Relaxed structures: Ge/Si0.75Ge0.25 on Si0.25Ge0.75(001)

Each layer is strained to the substrate's lattice, and an alloy is one quasirandom cell.

A superlattice of the two layers (Ge59Si37), relaxed in r2SCAN:
96
Lattice="7.9139 0 0 0 7.9139 0 0 0 33.2535" pbc="T T T"
Ge 3.946 0.002 0.684
Ge 0.006 3.977 0.697
Ge 3.952 3.954 0.676
Ge 0.011 7.892 0.707
Ge 1.984 0.001 2.132
Ge 1.982 3.955 2.123
Ge 5.932 3.961 2.111
Ge 5.93 7.909 2.112
Ge 5.934 1.978 3.537
Ge 1.982 5.934 3.549
Ge 5.931 5.935 3.544
Ge 1.979 1.979 3.551
Ge 3.959 1.979 4.972
Ge 7.912 1.979 4.97
Ge 3.958 5.935 4.976
Ge 7.913 5.934 4.97
Ge 3.958 0.001 6.399
Ge 7.913 0 6.396
Ge 3.958 3.956 6.399
Ge 7.912 3.957 6.397
Ge 1.978 0 7.823
Ge 5.936 0 7.824
Ge 1.978 3.957 7.823
Ge 5.936 3.957 7.824
Ge 1.978 1.979 9.25
Ge 5.935 1.979 9.249
Ge 1.978 5.935 9.25
Ge 5.935 5.935 9.249
Ge 3.958 1.979 10.676
Ge 7.913 1.979 10.675
Ge 3.958 5.935 10.675
Ge 7.913 5.935 10.675
Ge 3.959 0 12.1
Ge 7.912 0 12.098
Ge -0.001 3.957 12.101
Ge 3.957 3.957 12.103
Ge 5.936 0 13.529
Ge 1.977 3.958 13.528
Ge 5.937 3.957 13.531
Ge 1.977 7.913 13.518
Ge 1.977 1.973 14.941
Ge 1.975 5.942 14.948
Ge 5.936 1.978 14.958
Ge 5.938 5.936 14.956
Ge 0.009 1.973 16.383
Ge 3.947 1.975 16.377
Ge 0.004 5.942 16.39
Ge 3.953 5.94 16.375
Si 0.029 3.954 17.743
Si 3.927 3.96 17.732
Si 0.003 0.005 17.772
Si 3.953 7.913 17.753
Si 5.924 0.019 19.075
Ge 5.93 3.937 19.065
Si 1.983 3.961 19.088
Si 1.989 7.911 19.089
Si 2.009 1.977 20.405
Si 5.904 1.958 20.425
Si 1.984 5.938 20.43
Ge 5.929 5.958 20.46
Ge 0.002 1.968 21.745
Si 3.953 1.996 21.77
Si 0.033 5.943 21.779
Si 3.923 5.919 21.802
Si 3.932 3.95 23.124
Ge 0.027 3.974 23.144
Ge 3.953 0.008 23.154
Ge 0.004 7.894 23.176
Si 1.983 0.025 24.526
Si 2.008 3.931 24.503
Ge 5.906 3.961 24.52
Si 5.931 7.911 24.544
Si 1.983 1.978 25.852
Si 5.932 1.958 25.879
Ge 1.988 5.936 25.859
Si 5.929 5.957 25.888
Si 0.011 1.977 27.189
Si 3.947 1.971 27.196
Si 3.976 5.943 27.226
Si 7.898 5.939 27.218
Si 0.005 0.009 28.542
Si 3.953 0.005 28.543
Si 0.024 3.95 28.518
Si 3.934 3.953 28.515
Si 5.931 0.026 29.86
Ge 5.933 3.93 29.858
Si 1.982 3.96 29.869
Si 1.983 7.911 29.879
Si 2.005 1.979 31.194
Si 5.909 1.953 31.223
Si 1.978 5.935 31.217
Ge 5.935 5.962 31.24
Ge 0.007 1.972 32.548
Si 3.95 1.975 32.551
Si 0.03 5.939 32.572
Si 3.927 5.938 32.571
